Relaxed structures: Pm-3m YPd3(111) on P-6m2 WC(11-20)

1 cell of YPd3(111) on 2 of WC(11-20), with [1-10] along [0001]; the film is strained by +0.6% and −1.9% in the plane and +0.6% along its normal. The learned potential PET-MAD placed the film on the substrate, for up to three pairs of terminations. DFT then relaxed up to 6 Å on each side of the interface, with the rest of the substrate held and the rest of the film rigid, and the same atoms of each slab alone.

The interface (16 C, 15 Pd, 16 W and 5 Y atoms), relaxed in r2SCAN+rVV10:
52
Lattice="-5.6658 0 0 -2.8329 -5.0315 0 0 0 35.84" pbc="T T F"
C -7.081 -4.07 7.115
C -4.248 -4.07 7.115
W -5.666 -2.609 7.082
W -2.833 -2.609 7.082
W -5.665 -5.025 8.379
W -2.832 -5.025 8.379
C -4.25 -1.667 8.411
C -1.417 -1.667 8.411
C -7.084 -4.196 9.88
C -4.251 -4.196 9.88
W -5.666 -2.506 9.88
W -2.833 -2.506 9.88
C -4.252 -1.681 11.329
C -1.419 -1.681 11.329
W -5.665 0 11.325
W -2.832 0 11.325
C -7.082 -4.188 12.775
C -4.25 -4.189 12.775
W -5.666 -2.514 12.783
W -2.833 -2.514 12.785
W -5.665 -5.027 14.22
W -2.832 -5.026 14.222
C -4.25 -1.676 14.233
C -1.416 -1.677 14.233
C -7.085 -4.175 15.684
C -4.245 -4.175 15.684
W -5.665 -2.496 15.706
W -2.832 -2.51 15.707
C -4.243 -1.569 17.041
C -1.421 -1.568 17.043
W -5.664 -0.022 17.072
W -2.83 -0.01 17.087
Pd -5.666 -2.528 18.574
Y -2.834 -2.424 19.187
Pd -7.108 -4.927 19.363
Pd -4.222 -4.927 19.367
Pd -2.834 -3.954 21.641
Y -5.668 -3.858 21.637
Pd -4.231 -1.427 21.616
Pd -1.439 -1.427 21.619
Pd -7.086 -3.095 23.99
Pd -4.253 -3.095 23.99
Y -5.67 -0.579 23.99
Pd -2.837 -0.579 23.99
Y -2.839 -2.246 26.334
Pd -7.078 -4.755 26.359
Pd -4.265 -4.757 26.359
Pd -5.673 -2.264 26.359
Pd -2.837 -3.909 28.648
Pd -4.255 -1.393 28.645
Pd -1.422 -1.399 28.646
Y -5.667 -3.916 28.778

The strained slab of Pm-3m YPd3(111) alone (15 Pd and 5 Y atoms), relaxed in r2SCAN+rVV10:
20
Lattice="-5.6658 0 0 -2.8329 -5.0315 0 0 0 23.04" pbc="T T F"
Y -2.819 -2.231 6.763
Pd -7.087 -4.762 6.86
Pd -4.229 -4.757 6.859
Pd -5.655 -2.226 6.857
Y -5.658 -3.901 9.169
Pd -2.824 -3.88 9.155
Pd -4.228 -1.392 9.156
Pd -1.415 -1.389 9.157
Pd -7.076 -3.05 11.521
Pd -4.243 -3.05 11.521
Y -5.66 -0.534 11.521
Pd -2.827 -0.534 11.521
Pd -7.067 -4.71 13.89
Pd -4.255 -4.712 13.89
Pd -5.663 -2.219 13.89
Y -2.829 -2.201 13.865
Pd -2.827 -3.864 16.179
Pd -1.412 -1.354 16.177
Pd -4.245 -1.348 16.176
Y -5.657 -3.871 16.309
